Relaxed point defects in HoThAl4 (P6/mmm)

Each is one defect in a periodic cell, named by the atoms that it adds and removes. Nearby atoms may have rearranged, and its site needn't be the most stable one. Unless it was free, the lattice is the bulk crystal's, which may come from another functional.

One interstitial H atom (Al12HHo3Th3), relaxed in r2SCAN with the lattice free:
19
Lattice="0 -0.0001 7.3679 6.7693 3.9082 0 -6.7693 3.9082 0" pbc="T T T"
Ho -0.001 0.009 0.006
Ho -2.285 3.965 0.006
Ho 2.283 3.965 0.006
Al -0.001 2.647 1.576
Al -2.268 1.338 1.715
Al 2.266 1.338 1.715
Al -0.001 5.265 1.715
Al -4.514 2.647 1.754
Al 4.512 2.647 1.754
Th -0.001 0.088 3.689
H -0.001 2.647 3.689
Th -2.217 3.926 3.69
Th 2.215 3.926 3.69
Al -4.514 2.647 5.625
Al 4.512 2.647 5.625
Al -2.268 1.338 5.664
Al 2.266 1.338 5.664
Al -0.001 5.265 5.664
Al -0.001 2.647 5.803
